Relaxed crystal structures

CsCo3O6 (C2), relaxed in r2SCAN+U:
{"group": "C2", "cell": {"a": 4.879, "b": 8.422, "c": 7.21, "beta": 102.09}, "sites": [["Cs", "2a", 0, 0, 0], ["Co", "2b", 0, 0.1576, 0.5], ["Co", "2b", 0, 0.4907, 0.5], ["Co", "2b", 0, 0.8237, 0.5], ["O", "4c", 0.2055, 0.6577, 0.6359], ["O", "4c", 0.2099, 0.3256, 0.6354], ["O", "4c", 0.2105, 0.9888, 0.6346]]}

Co3MnO6 (R3), relaxed in r2SCAN+U:
{"group": "R3", "cell": {"a": 4.91, "c": 13.525}, "sites": [["Mn", "3a", 0, 0, 0.153], ["Co", "3a", 0, 0, 0.354], ["Co", "3a", 0, 0, 0.6392], ["Co", "3a", 0, 0, 0.8374], ["O", "9b", 0.314, 0.0156, 0.2407], ["O", "9b", 0.687, 0.9816, 0.75]]}

Co3O2(BO3) (P2/m), relaxed in r2SCAN+U:
{"group": "P2/m", "cell": {"a": 10.403, "b": 2.963, "c": 5.382, "beta": 93.49}, "sites": [["Co", "1a", 0, 0, 0], ["Co", "1f", 0, 0.5, 0.5], ["Co", "1d", 0.5, 0, 0], ["Co", "1g", 0.5, 0, 0.5], ["Co", "2n", 0.2725, 0.5, 0.2186], ["B", "2m", 0.242, 0, 0.7166], ["O", "2n", 0.0867, 0.5, 0.1703], ["O", "2m", 0.1095, 0, 0.7124], ["O", "2m", 0.301, 0, 0.4959], ["O", "2m", 0.3127, 0, 0.9419], ["O", "2n", 0.4726, 0.5, 0.2257]]}

Co2TeO6 (P312), relaxed in r2SCAN+U:
{"group": "P312", "cell": {"a": 4.944, "c": 4.447}, "sites": [["Co", "1a", 0, 0, 0], ["Co", "1d", "1/3", "2/3", 0.5], ["Te", "1f", "2/3", "1/3", 0.5], ["O", "6l", 0.3494, 0.9923, 0.2687]]}

Co2TeO6 (P42/mnm), relaxed in r2SCAN+U:
{"group": "P4_2/mnm", "cell": {"a": 4.426, "c": 8.807}, "sites": [["Co", "4e", 0, 0, 0.3339], ["Te", "2a", 0, 0, 0], ["O", "4f", 0.3089, 0.3089, 0], ["O", "8j", 0.3042, 0.3042, 0.3318]]}

CoSbO4 (Cmm2), relaxed in r2SCAN+U:
{"group": "Cmm2", "cell": {"a": 6.451, "b": 6.511, "c": 9.279}, "sites": [["Co", "2a", 0, 0, 0], ["Co", "2b", 0, 0.5, 0.1596], ["Co", "2b", 0, 0.5, 0.4858], ["Sb", "2a", 0, 0, 0.3205], ["Sb", "2a", 0, 0, 0.6605], ["Sb", "2b", 0, 0.5, 0.8316], ["O", "4d", 0.2996, 0, -0.0102], ["O", "4e", 0, 0.2001, 0.1608], ["O", "4d", 0.304, 0, 0.3281], ["O", "4e", 0, 0.195, 0.495], ["O", "4d", 0.306, 0, 0.6618], ["O", "4e", 0, 0.1957, 0.8226]]}
